Relaxed crystal structures

Y6WO12 (R-3), relaxed in HSE06:
{"group": "R-3", "cell": {"a": 9.743, "c": 9.309}, "sites": [["Y", "18f", 0.0414, 0.254, 0.6438], ["W", "3a", 0, 0, 0], ["O", "18f", 0.0315, 0.2235, 0.4004], ["O", "18f", 0.0363, 0.1815, 0.8879]]}

MgCd7O8 (P3m1), relaxed in HSE06:
{"group": "P3m1", "cell": {"a": 7.168, "c": 5.632}, "sites": [["Mg", "1a", 0, 0, 0], ["Cd", "1b", "1/3", "2/3", 0.4942], ["Cd", "3d", 0.502, 0.498, 0.9939], ["Cd", "3d", 0.8374, 0.1626, 0.4986], ["O", "1a", 0, 0, 0.3505], ["O", "1b", "1/3", "2/3", 0.8858], ["O", "3d", 0.5017, 0.4983, 0.3867], ["O", "3d", 0.8458, 0.1542, 0.8925]]}

MgCd7O8 (Fm-3m), relaxed in HSE06:
{"group": "Fm-3m", "cell": {"a": 9.313}, "sites": [["Mg", "4a", 0, 0, 0], ["Cd", "4b", 0.5, 0.5, 0.5], ["Cd", "24d", 0, 0.25, 0.25], ["O", "8c", 0.25, 0.25, 0.25], ["O", "24e", 0.2402, 0, 0]]}

MgCd7O8 (P3m1), relaxed in r2SCANh:
{"group": "P3m1", "cell": {"a": 7.167, "c": 5.584}, "sites": [["Mg", "1a", 0, 0, 0], ["Cd", "1b", "1/3", "2/3", 0.4925], ["Cd", "3d", 0.5024, 0.4976, 0.9922], ["Cd", "3d", 0.8375, 0.1625, 0.498], ["O", "1a", 0, 0, 0.3516], ["O", "1b", "1/3", "2/3", 0.8875], ["O", "3d", 0.5018, 0.4982, 0.3881], ["O", "3d", 0.8461, 0.1539, 0.8946]]}

K2SrTa2O7 (I4/mmm), relaxed in HSE06:
{"group": "I4/mmm", "cell": {"a": 3.977, "c": 21.853}, "sites": [["K", "4e", 0, 0, 0.1934], ["Sr", "2a", 0, 0, 0], ["Ta", "4e", 0, 0, 0.4039], ["O", "2b", 0, 0, 0.5], ["O", "4e", 0, 0, 0.3194], ["O", "8g", 0, 0.5, 0.0872]]}

Mg2Te3O8 (C2/c), relaxed in HSE06:
{"group": "C2/c", "cell": {"a": 12.686, "b": 5.25, "c": 11.647, "beta": 98.5}, "sites": [["Mg", "8f", 0.2317, 0.1917, 0.3519], ["Te", "4e", 0, 0.8477, 0.25], ["Te", "8f", 0.1381, 0.1857, 0.0575], ["O", "8f", 0.08, 0.0692, 0.3526], ["O", "8f", 0.1147, 0.1282, 0.6379], ["O", "8f", 0.2007, 0.3544, 0.1914], ["O", "8f", 0.2375, 0.4914, 0.9732]]}
